Relaxed surfaces of BeB3AlO7 (C2221)

Miller indices refer to the conventional cell with roughly a = 10.8 Å, b = 6.3 Å, c = 5.2 Å. A slab's termination, or an adsorbate's site, needn't be the most stable one. Unless it was free, the lattice is the bulk crystal's, which may come from another functional.

A (100) slab (4 Al, 12 B, 4 Be and 28 O atoms), relaxed in r2SCAN:
48
Lattice="5.1213 0 0 0 6.3647 0 0 0 24.7929" pbc="T T F"
O 1.156 5.702 6.671
B 1.32 4.623 7.481
Al 1.269 0.632 7.75
O 4.939 1.513 7.856
O 2.503 4.179 7.858
O 2.645 1.676 8.017
O 0.154 4.141 8.147
B 3.812 1.062 8.355
Be 2.611 3.121 8.894
B 0.091 3.453 9.277
O 3.764 0.097 9.387
O 1.355 6.33 9.434
O 1.231 2.909 9.915
O 3.94 3.356 9.931
Be 0.017 6.337 10.25
B 2.533 6.346 10.21
O 2.475 1.208 11.129
B 1.223 2.035 11.142
B 3.872 4.274 11.124
O 5.089 5.033 11.144
O 2.649 5.118 11.061
O 0.029 1.253 11.212
Al 3.836 1.649 12.406
O 1.259 2.891 12.393
O 3.82 3.474 12.4
Al 1.275 4.715 12.387
O 2.528 1.332 13.649
O 2.589 5.112 13.581
O 0.088 1.247 13.732
B 1.311 2.091 13.669
B 3.784 4.33 13.651
O 5.035 5.157 13.664
Be 2.578 0.028 14.543
B 5.093 0.018 14.582
O 1.379 3.009 14.862
O 3.792 3.456 14.878
O 3.916 0.035 15.359
O 1.203 6.268 15.406
B 2.651 2.912 15.516
Be 0.05 3.244 15.899
B 1.251 5.303 16.438
O 2.715 2.224 16.646
O 0.084 4.688 16.776
O 5.063 2.185 16.934
O 2.379 4.851 16.937
Al 3.83 5.732 17.043
B 3.88 1.742 17.312
O 3.717 0.662 18.122

A (100) slab (4 Al, 12 B, 4 Be and 28 O atoms), relaxed in r2SCAN:
48
Lattice="5.1213 0 0 0 6.3647 0 0 0 25.4197" pbc="T T F"
O 3.814 0.019 6.654
O 1.308 6.346 6.654
B 2.561 0 6.807
Be 0 0 7.5
O 0.096 1.326 8.641
O 2.543 1.506 8.624
O 2.579 4.859 8.624
O 5.025 5.038 8.641
B 1.314 1.872 8.965
B 3.807 4.493 8.965
Al 3.844 1.676 9.895
Al 1.278 4.689 9.895
O 1.227 2.872 10.026
O 3.894 3.493 10.026
O 2.54 1.287 11.183
O 2.581 5.078 11.183
O 0.127 1.2 11.28
B 1.348 2.071 11.291
B 3.773 4.293 11.291
O 4.994 5.165 11.28
Be 2.561 0 12.122
B 0 0 12.165
O 1.357 3.011 12.428
O 3.764 3.354 12.428
O 3.918 0.172 12.992
O 1.203 6.193 12.992
Be 0 3.182 13.298
B 2.561 3.182 13.254
B 3.909 1.111 14.129
O 2.688 1.982 14.14
O 2.433 4.382 14.14
B 1.212 5.254 14.129
O 5.101 1.895 14.236
O 0.02 4.469 14.236
O 3.788 0.31 15.394
O 1.334 6.055 15.394
Al 1.283 1.506 15.525
Al 3.838 4.858 15.525
B 3.875 1.31 16.454
B 1.247 5.054 16.454
O 5.103 1.676 16.796
O 2.657 1.856 16.778
O 2.465 4.509 16.778
O 0.018 4.688 16.796
Be 2.561 3.182 17.92
B 0 3.182 18.613
O 1.253 3.164 18.765
O 3.868 3.201 18.765

A (311) slab (8 Al, 24 B, 8 Be and 56 O atoms), relaxed in r2SCAN with the first 38 atoms held:
96
Lattice="8.1185 0 0 0.7357 8.1361 0 0 0 24.3295" pbc="T T F"
B 6.904 5.798 10.3
O 2.642 3.725 10.468
B 6.824 0.876 10.631
Be 4.275 6.061 10.607
O 5.771 6.653 10.751
O 3.153 7.178 10.793
Al 1.042 2.65 10.895
Al 1.369 6.803 10.852
B 2.885 0.364 11.046
O 7.222 2.282 10.958
O 4.856 2.889 11.078
B 6.228 3.395 11.168
O 7.992 5.826 11.22
B 3.71 3.731 11.516
O 1.761 1.149 11.669
O 4.116 5.059 11.838
O 6.425 0.16 11.874
B 5.916 7.524 11.92
O 4.035 0.363 12.004
O 0.91 3.774 12.326
O 6.501 4 12.475
Be 7.869 4.858 12.482
O 1.537 7.331 12.746
O 3.145 3.099 12.761
B 1.28 0.593 12.983
O 5.872 6.657 13.151
Be 6.77 0.856 13.289
B 1.937 3.808 13.314
O 0.148 1.448 13.433
Al 3.864 1.598 13.534
O 5.648 1.974 13.476
O 2.334 5.213 13.64
Al 4.272 5.582 13.578
B 6.116 3.296 13.729
O 8.087 5.82 13.76
O 2.368 0.622 13.903
B 1.34 6.326 13.851
B 6.94 6.663 14.199
O 3.278 6.465 6.61
O 0.63 6.251 7.047
O 5.462 5.582 7.068
B 4.486 6.53 7.122
Be 1.994 6.901 7.265
O 2.917 1.675 7.414
O 7.415 0.687 7.796
B 3.35 2.849 7.878
O 7.695 4.231 7.884
B 8.017 5.576 7.888
O 4.865 7.758 7.888
Be 0.837 3.363 8.133
O 2.427 3.877 8.058
B 2.91 0.569 8.326
Al 6.695 7.994 8.302
O 2.306 8.123 8.292
O 4.657 2.921 8.372
Al 5.572 4.486 8.423
B 0.351 0.791 8.71
O 7.195 6.316 8.908
O 0.793 2.17 9.115
B 2.708 4.754 9.307
O 4.064 5.254 9.275
O 1.663 5.639 9.484
O 5.745 0.886 9.721
O 3.257 1.038 9.752
Be 4.601 1.938 9.769
O 8.001 0.165 10.1
O 6.413 4.418 10.113
O 5.026 4.086 14.429
B 0.305 2.366 14.54
O 7.355 7.981 14.51
O 1.516 3.143 14.628
O 7.289 3.271 14.668
O 4.171 6.676 15.028
O 1.595 6.995 15.104
Be 2.997 7.698 15.095
O 4.036 2.115 15.505
O 6.441 6.071 15.508
B 4.603 3.524 15.821
O 0.328 1.415 15.901
Al 8.401 7.929 15.911
Al 7.006 4.44 16.057
B 5.187 6.733 16.1
B 3.871 0.945 16.243
Be 1.843 3.755 16.222
O 3.387 4.326 16.265
O 4.806 0.013 16.387
O 2.508 0.532 16.453
B 1.545 1.554 16.643
O 0.562 4.772 16.636
O 5.663 3.559 16.7
B 3.518 5.436 17.119
O 1.825 2.627 17.299
B 1.066 5.93 17.278
O 4.704 6.071 17.262
O 8.432 7.049 17.392
O 2.373 5.894 17.715

A (110) slab (4 Al, 12 B, 4 Be and 28 O atoms), relaxed in r2SCAN:
48
Lattice="5.1213 0 0 0 6.2994 0 0 0 24.1516" pbc="T T F"
O 2.673 5.88 6.948
O 5.119 6.099 6.962
B 3.923 5.685 7.396
Al 1.394 0.406 7.814
O 3.945 4.029 7.783
Be 2.565 3.319 7.974
B 5.06 3.316 8.119
O 2.579 1.819 8.23
O 1.172 3.974 8.265
O 5.008 1.977 8.354
B 3.758 1.408 8.995
O 3.862 0 9.11
O 1.288 6.004 9.581
B 1.221 4.555 9.7
O 2.447 4.018 10.326
O 0.011 4.14 10.332
O 3.739 2.018 10.402
Al 3.846 5.426 10.644
O 1.348 1.855 10.694
B 1.343 0.387 10.913
B 2.555 2.634 10.965
Be 5.101 2.663 10.983
O 2.514 6.235 11.597
O 0.114 6.296 11.7
O 2.675 2.825 12.451
O 5.075 2.886 12.554
Be 2.54 0.158 13.169
B 5.115 0.188 13.187
B 3.904 2.434 13.238
O 3.909 0.967 13.458
Al 1.285 3.695 13.508
O 1.178 0.804 13.75
O 2.572 4.981 13.82
O 5.007 5.103 13.826
B 3.782 4.566 14.452
O 3.849 3.117 14.57
O 1.302 2.822 15.042
B 1.197 1.414 15.157
O 2.447 0.844 15.798
O 0.018 1.003 15.921
O 3.733 5.147 15.887
B 2.499 5.805 16.032
Be 0.004 5.802 16.177
Al 3.955 2.416 16.338
O 1.384 5.092 16.368
B 1.362 3.436 16.755
O 2.559 3.022 17.19
O 0.112 3.241 17.204

A (221) slab (10 Al, 30 B, 10 Be and 70 O atoms), relaxed in r2SCAN with the first 43 atoms held:
120
Lattice="6.2994 0 0 3.0841 11.6225 0 0 0 26.1588" pbc="T T F"
Al 7.077 7.27 10.913
O 5.209 1.498 11.005
O 6.214 5.676 11.115
B 7.952 9.942 11.208
O 6.449 10.034 11.178
B 5.999 2.688 11.332
O 8.311 8.564 11.271
B 1.563 0.884 11.844
O 1.078 2.299 11.8
Be 3.483 8.247 11.801
O 3.066 0.91 11.938
O 3.36 5.4 11.947
Al 2.438 3.673 12.202
O 4.306 9.583 12.184
O 5.373 3.485 12.389
B 5.775 9.457 12.394
O 8.436 10.688 12.412
Be 6.032 4.953 12.525
O 6.154 8.013 12.493
B 3.516 10.513 12.994
O 1.058 0.213 13.073
O 7.503 4.687 13.082
B 3.74 6.117 13.204
O 3.3 7.473 13.183
Al 3.993 0.161 13.334
O 5.209 6.011 13.425
O 6.214 10.19 13.535
B 4.867 2.833 13.629
O 3.365 2.925 13.598
O 5.227 1.455 13.691
B 5.999 7.201 13.752
Be 0.398 1.138 14.221
O 7.378 6.813 14.22
B 1.563 5.398 14.264
O 3.066 5.423 14.358
O 3.36 9.913 14.367
O 1.222 2.474 14.604
Al 2.438 8.187 14.623
B 2.691 2.348 14.815
O 5.352 3.579 14.832
O 5.373 7.998 14.81
O 3.07 0.904 14.913
Be 6.032 9.467 14.945
O 6.491 8.519 6.864
O 5.041 1.12 7.3
B 4.32 2.387 7.391
O 4.76 3.623 7.449
O 3.036 1.971 7.643
O 8.042 6.62 7.644
B 7.111 9.433 7.6
Be 2.839 7.664 7.783
B 6.298 0.865 7.904
Al 6.233 7.099 7.886
O 8.501 9.137 8.021
Be 3.689 0.525 8.091
O 4.331 7.35 8.145
O 6.498 10.574 8.066
O 3.47 11.191 8.088
O 0.665 1.88 8.357
O 2.345 4.389 8.356
Be 3.909 4.466 8.393
O 6.485 5.449 8.732
B 1.657 5.594 8.682
B 3.01 10.075 8.85
Al 1.964 2.773 8.984
B 4.669 7.997 9.45
O 4.261 9.432 9.375
O 6.149 7.944 9.508
O 3.441 0.649 9.644
O 4.372 5.101 9.722
Al 5.522 10.75 9.774
B 5.859 4.899 9.983
O 2.153 6.157 9.988
O 8.484 10.576 9.987
O 6.289 3.534 10.155
O 3.084 2.839 10.5
Be 5.978 0.221 10.638
B 3.528 5.969 10.573
O 4.108 7.332 10.623
O 1.192 0.179 10.661
B 3.698 1.525 10.743
B 6.721 3.379 15.474
O 7.363 4.735 15.491
O 7.513 9.227 15.472
O 0.248 0.37 15.583
B 3.755 10.661 15.634
Al 4.026 4.627 15.738
O 5.242 10.515 15.857
O 3.125 3.048 16.011
B 4.855 7.286 16.026
O 3.383 7.433 16.031
O 5.227 5.933 16.119
B 2.965 0.078 16.213
O 7.431 11.391 16.608
O 6.472 2.79 16.717
Be 6.721 5.616 16.749
O 3.097 9.954 16.745
B 7.905 9.994 16.704
Al 5.687 1.204 17.096
O 7.547 7.032 17.076
O 5.427 8.086 17.188
O 2.318 0.787 17.32
O 3.032 5.417 17.382
B 2.728 6.922 17.377
B 6.821 8.158 17.406
Be 2.872 2.287 17.491
O 7.37 9.304 17.833
Al 4.083 9.07 18.033
O 4.366 2.144 18.107
O 6.656 5.01 18.127
B 1.447 0.004 18.258
O 0.24 0.507 18.428
B 3.055 4.475 18.41
O 3.184 7.649 18.44
O 2.11 3.436 18.463
B 6.988 3.801 18.514
O 4.918 10.415 18.707
B 4.902 3.121 18.93
O 4.162 4.27 19.157
O 6.195 3.036 19.346
